Relaxed structures: F-43m InAs(110) on Pca21 HfO2(110)

3 cells of InAs(110) on 2 of HfO2(110), with [1-1-2] along [1-10]; the film is strained by −2.9% and −4.5% in the plane and +3.1% along its normal. The learned potential PET-MAD placed the film on the substrate, for up to three pairs of terminations. DFT then relaxed up to 6 Å on each side of the interface, with the rest of the substrate held and the rest of the film rigid, and the same atoms of each slab alone.

The interface (33 As, 40 Hf, 33 In and 80 O atoms), relaxed in r2SCAN+rVV10:
186
Lattice="0 7.2403 0 -10.0742 0 0 0 0 56" pbc="T T F"
O -8.86 3.314 7.228
O -3.823 3.314 7.228
O -6.673 0.472 7.26
O -1.636 0.472 7.26
O -6.254 3.242 7.404
O -1.217 3.242 7.404
Hf -5.096 1.577 7.705
Hf -0.059 1.577 7.705
Hf -10.042 4.904 7.671
Hf -5.005 4.904 7.671
O -9.226 6.813 7.751
O -4.189 6.813 7.751
O -6.809 5.319 8.563
O -1.772 5.319 8.563
Hf -7.547 3.36 8.981
Hf -2.51 3.36 8.981
Hf -7.533 7.155 9.004
Hf -2.496 7.155 9.004
O -8.802 1.675 9.33
O -3.765 1.675 9.33
O -6.259 1.631 9.439
O -1.222 1.631 9.439
O -9.323 4.509 9.431
O -4.286 4.509 9.431
O -8.816 6.786 10.805
O -3.778 6.786 10.805
O -6.851 3.944 10.852
O -1.814 3.944 10.852
O -6.296 6.698 10.946
O -1.259 6.698 10.946
Hf -10.053 1.244 11.117
Hf -5.016 1.244 11.117
Hf -5.059 5.037 11.264
Hf -0.022 5.037 11.264
O -9.371 3.073 11.714
O -4.334 3.073 11.714
O -6.862 1.577 12.158
O -1.824 1.577 12.158
Hf -7.553 6.875 12.664
Hf -2.515 6.875 12.664
Hf -7.553 3.377 12.791
Hf -2.515 3.377 12.791
O -8.813 5.201 12.937
O -3.776 5.201 12.937
O -9.38 0.687 13.012
O -4.343 0.687 13.012
O -6.295 5.086 13.047
O -1.258 5.086 13.047
O -6.862 0.195 14.488
O -1.824 0.195 14.488
O -8.813 3.036 14.453
O -3.776 3.036 14.453
O -6.295 2.921 14.563
O -1.258 2.921 14.563
Hf -10.071 4.745 14.709
Hf -5.034 4.745 14.709
Hf -10.071 1.247 14.836
Hf -5.034 1.247 14.836
O -9.38 6.545 15.342
O -4.343 6.545 15.342
O -6.862 5.05 15.775
O -1.824 5.05 15.775
Hf -7.553 3.107 16.281
Hf -2.515 3.107 16.281
Hf -7.553 6.85 16.409
Hf -2.515 6.85 16.409
O -8.813 1.434 16.554
O -3.776 1.434 16.554
O -9.38 4.16 16.629
O -4.343 4.16 16.629
O -6.295 1.319 16.665
O -1.258 1.319 16.665
O -6.862 3.668 18.105
O -1.824 3.668 18.105
O -8.813 6.509 18.07
O -3.776 6.509 18.07
O -6.295 6.394 18.18
O -1.258 6.394 18.18
Hf -10.071 0.978 18.326
Hf -5.034 0.978 18.326
Hf -10.071 4.721 18.453
Hf -5.034 4.721 18.453
O -4.329 2.767 18.93
O -9.393 2.782 19.002
O -6.855 1.301 19.396
O -1.802 1.254 19.419
Hf -7.524 6.604 19.917
Hf -2.559 6.562 19.863
Hf -2.526 3.049 20.002
Hf -7.548 3.121 20.058
O -3.767 4.876 20.148
O -8.834 4.965 20.14
O -9.309 0.449 20.305
O -4.323 0.391 20.251
O -6.3 4.802 20.29
O -1.277 4.764 20.267
O -3.716 2.667 21.643
O -6.241 2.613 21.727
O -1.659 6.921 21.679
O -1.216 2.66 21.808
O -6.778 7.097 21.768
O -8.777 3.054 21.877
Hf -0.089 4.553 21.89
Hf -4.98 4.407 22.023
Hf -10.065 0.998 22.134
Hf -4.997 0.951 22.146
O -4.197 6.223 22.497
O -9.279 6.148 22.706
O -6.692 4.795 23.13
O -1.57 4.718 23.371
O -8.632 1.162 23.465
Hf -2.541 2.746 23.529
Hf -7.421 2.79 23.53
Hf -2.455 6.615 23.488
Hf -7.537 6.608 23.619
O -3.663 1.049 23.694
O -1.205 0.908 23.847
O -4.194 3.781 23.776
O -6.232 1.078 24.022
O -8.423 3.774 24.855
As -5.027 5.473 25.971
As -8.535 0.285 26.253
As -1.786 2.982 26.252
In -5.962 0.583 26.513
In -9.28 2.809 26.464
In -2.632 5.295 26.927
In -5.759 4.491 28.38
In -2.47 1.907 28.533
As -5.042 1.979 28.525
As -8.334 4.114 28.552
In -9.056 6.591 28.588
As -1.576 6.731 28.742
As -5.05 5.49 30.732
As -8.35 0.6 30.778
In -5.772 0.748 30.751
As -1.633 3.045 30.755
In -9.11 3.075 30.801
In -2.478 5.49 30.855
As -4.995 1.859 32.993
In -2.417 1.913 32.993
As -8.353 4.272 32.993
In -5.775 4.327 32.993
In -9.133 6.74 32.993
As -1.637 6.685 32.993
As -8.353 0.652 35.212
In -5.775 0.706 35.211
In -9.133 3.12 35.211
As -1.637 3.065 35.212
As -4.995 5.479 35.212
In -2.417 5.533 35.211
As -4.995 1.859 37.43
In -2.417 1.913 37.429
As -8.353 4.272 37.43
In -5.775 4.327 37.429
In -9.133 6.74 37.429
As -1.637 6.685 37.43
As -8.353 0.652 39.649
In -5.775 0.706 39.648
In -9.133 3.12 39.648
As -1.637 3.065 39.649
As -4.995 5.479 39.649
In -2.417 5.533 39.648
As -4.995 1.859 41.867
In -2.417 1.913 41.866
As -8.353 4.272 41.867
In -5.775 4.327 41.866
In -9.133 6.74 41.866
As -1.637 6.685 41.867
In -5.789 0.679 44.042
In -9.147 3.093 44.042
In -2.43 5.506 44.042
As -8.373 0.619 44.113
As -1.656 3.032 44.113
As -5.014 5.446 44.113
As -4.997 1.859 46.248
As -8.355 4.272 46.248
As -1.639 6.686 46.248
In -2.415 1.92 46.395
In -5.773 4.334 46.395
In -9.131 6.747 46.395
In -6.028 0.323 48.043
In -9.386 2.736 48.043
In -2.67 5.15 48.043
As -8.488 0.443 48.801
As -1.772 2.856 48.801
As -5.13 5.27 48.801

The strained slab of F-43m InAs(110) alone (33 As and 33 In atoms), relaxed in r2SCAN+rVV10:
66
Lattice="0 7.2403 0 -10.0742 0 0 0 0 35.84" pbc="T T F"
As -8.49 0.453 6.541
As -1.774 2.866 6.541
As -5.132 5.279 6.541
In -6.035 0.33 7.301
In -9.392 2.744 7.3
In -2.676 5.157 7.3
In -2.414 1.926 8.935
In -5.772 4.339 8.935
In -9.13 6.753 8.936
As -4.999 1.86 9.107
As -8.357 4.274 9.107
As -1.641 6.687 9.107
As -8.379 0.611 11.231
As -1.663 3.024 11.23
As -5.021 5.438 11.231
In -5.793 0.674 11.306
In -9.152 3.088 11.306
In -2.436 5.501 11.305
As -5.001 1.856 13.483
In -2.423 1.911 13.483
As -8.359 4.27 13.483
In -5.781 4.324 13.483
In -9.139 6.738 13.483
As -1.643 6.683 13.483
As -8.359 0.65 15.702
In -5.781 0.704 15.701
In -9.139 3.117 15.701
As -1.643 3.063 15.702
As -5.001 5.476 15.702
In -2.423 5.531 15.701
As -5.001 1.856 17.92
In -2.423 1.911 17.92
As -8.359 4.27 17.92
In -5.781 4.324 17.92
In -9.139 6.738 17.92
As -1.643 6.683 17.92
As -8.359 0.65 20.139
In -5.781 0.704 20.138
In -9.139 3.117 20.138
As -1.643 3.063 20.139
As -5.001 5.476 20.139
In -2.423 5.531 20.138
As -5.001 1.856 22.357
In -2.423 1.911 22.357
As -8.359 4.27 22.357
In -5.781 4.324 22.357
In -9.139 6.738 22.357
As -1.643 6.683 22.357
In -5.795 0.677 24.532
In -9.153 3.09 24.532
In -2.437 5.504 24.532
As -8.379 0.617 24.603
As -1.663 3.03 24.603
As -5.021 5.443 24.603
As -5.004 1.857 26.738
As -8.362 4.27 26.738
As -1.645 6.683 26.738
In -2.421 1.918 26.886
In -5.779 4.332 26.886
In -9.137 6.745 26.886
In -6.034 0.32 28.533
In -9.392 2.734 28.533
In -2.676 5.147 28.533
As -8.494 0.441 29.292
As -1.778 2.854 29.292
As -5.136 5.268 29.292

The interface (33 As, 40 Hf, 33 In and 80 O atoms), relaxed in r2SCAN+rVV10:
186
Lattice="0 7.2403 0 -10.0742 0 0 0 0 56" pbc="T T F"
O -7.279 5.448 6.853
O -2.242 5.448 6.853
Hf -7.733 3.586 7.619
Hf -2.696 3.586 7.619
O -8.729 1.646 7.74
O -6.272 1.599 7.737
O -3.692 1.646 7.74
O -1.235 1.599 7.737
Hf -7.48 7.216 7.787
Hf -2.443 7.216 7.787
O -9.501 4.338 7.899
O -4.464 4.338 7.899
O -8.838 6.777 9.24
O -3.801 6.777 9.24
O -6.934 4.017 9.325
O -1.897 4.017 9.325
Hf -10.068 1.331 9.363
Hf -5.031 1.331 9.363
O -6.289 6.713 9.394
O -1.252 6.713 9.394
Hf -10.07 5.002 9.68
Hf -5.033 5.002 9.68
O -9.409 3.06 10.201
O -4.372 3.06 10.201
O -6.886 1.602 10.556
O -1.849 1.602 10.556
Hf -7.582 6.926 11.139
Hf -2.545 6.926 11.139
Hf -7.568 3.368 11.269
Hf -2.531 3.368 11.269
O -9.385 0.696 11.446
O -4.348 0.696 11.446
O -8.808 5.207 11.393
O -3.771 5.207 11.393
O -6.296 5.075 11.495
O -1.259 5.075 11.495
O -6.862 0.195 12.943
O -1.824 0.195 12.943
O -8.813 3.036 12.907
O -3.776 3.036 12.907
O -6.295 2.921 13.018
O -1.258 2.921 13.018
Hf -10.071 4.745 13.163
Hf -5.034 4.745 13.163
Hf -10.071 1.247 13.291
Hf -5.034 1.247 13.291
O -9.38 6.545 13.797
O -4.343 6.545 13.797
O -6.862 5.05 14.229
O -1.824 5.05 14.229
Hf -7.553 3.107 14.736
Hf -2.515 3.107 14.736
Hf -7.553 6.85 14.863
Hf -2.515 6.85 14.863
O -8.813 1.434 15.009
O -3.776 1.434 15.009
O -6.295 1.319 15.119
O -1.258 1.319 15.119
O -9.38 4.16 15.084
O -4.343 4.16 15.084
O -8.813 6.509 16.525
O -3.776 6.509 16.525
O -6.862 3.668 16.56
O -1.824 3.668 16.56
O -6.295 6.394 16.635
O -1.258 6.394 16.635
Hf -10.071 0.978 16.78
Hf -5.034 0.978 16.78
Hf -10.071 4.721 16.908
Hf -5.034 4.721 16.908
O -9.38 2.778 17.414
O -4.343 2.778 17.414
O -6.862 1.283 17.847
O -1.824 1.283 17.847
Hf -7.553 6.581 18.353
Hf -2.515 6.581 18.353
Hf -7.553 3.083 18.48
Hf -2.515 3.083 18.48
O -8.813 4.907 18.626
O -3.776 4.907 18.626
O -9.38 0.393 18.701
O -4.343 0.393 18.701
O -6.295 4.792 18.736
O -1.258 4.792 18.736
O -8.808 2.745 20.147
O -3.783 2.727 20.131
O -1.249 2.616 20.233
O -6.89 7.151 20.212
O -1.834 7.154 20.162
O -6.3 2.626 20.267
Hf -5.041 4.443 20.368
Hf -0.005 4.442 20.398
Hf -10.07 0.942 20.491
Hf -5.062 0.934 20.523
O -4.374 6.246 21.003
O -9.44 6.228 21.107
O -1.872 4.749 21.384
O -6.873 4.771 21.46
Hf -7.534 2.835 22.03
Hf -2.522 2.82 21.969
Hf -2.544 6.517 22.116
O -8.772 1.094 22.233
Hf -7.52 6.511 22.249
O -1.289 1.04 22.328
O -3.794 1.151 22.298
O -4.404 3.821 22.289
O -9.435 3.747 22.361
O -6.279 1.057 22.46
O -3.852 6.204 23.647
Hf -10.034 0.464 23.73
O -1.944 3.497 23.721
O -6.869 3.48 23.777
O -8.834 6.08 23.833
O -1.27 6.127 23.777
O -6.262 6.249 23.929
Hf -4.954 0.605 23.999
Hf -5.151 4.403 24.003
Hf -0.229 4.375 24.054
O -9.959 2.067 24.809
O -4.418 2.674 24.931
As -7.143 1.523 26.443
In -3.259 3.633 26.545
As -4.113 6.255 26.484
As -0.711 4.258 26.786
In -9.641 1.959 26.94
In -6.578 6.42 27.259
In -3.305 0.075 28.793
As -0.714 0.442 28.825
In -6.568 2.453 28.834
As -4.005 2.597 28.853
As -7.513 4.886 29.064
In -0.002 5.225 29.061
In -10.019 1.423 31.124
As -7.424 1.429 31.105
In -3.31 3.773 31.101
As -4.038 6.263 31.093
As -0.741 3.89 31.159
In -6.622 6.207 31.153
In -3.291 0.181 33.339
As -0.713 0.236 33.339
In -6.649 2.595 33.339
As -4.071 2.649 33.339
In -10.007 5.008 33.339
As -7.429 5.063 33.339
In -10.007 1.388 35.557
As -7.429 1.442 35.558
In -3.291 3.801 35.557
As -0.713 3.856 35.558
In -6.649 6.215 35.557
As -4.071 6.269 35.558
In -3.291 0.181 37.776
As -0.713 0.236 37.776
In -6.649 2.595 37.776
As -4.071 2.649 37.776
In -10.007 5.008 37.776
As -7.429 5.063 37.776
In -10.007 1.388 39.994
As -7.429 1.442 39.995
In -3.291 3.801 39.994
As -0.713 3.856 39.995
In -6.649 6.215 39.994
As -4.071 6.269 39.995
In -3.291 0.181 42.212
As -0.713 0.236 42.213
In -6.649 2.595 42.212
As -4.071 2.649 42.213
In -10.007 5.008 42.212
As -7.429 5.063 42.213
In -9.993 1.415 44.388
In -3.277 3.828 44.388
In -6.635 6.242 44.388
As -7.409 1.475 44.459
As -0.693 3.889 44.459
As -4.051 6.302 44.459
As -0.71 0.235 46.594
As -4.068 2.649 46.594
As -7.426 5.062 46.594
In -3.293 0.174 46.742
In -6.651 2.587 46.742
In -10.009 5.001 46.742
In -9.754 1.772 48.389
In -3.038 4.185 48.389
In -6.396 6.598 48.389
As -7.294 1.651 49.147
As -0.578 4.065 49.147
As -3.936 6.478 49.147
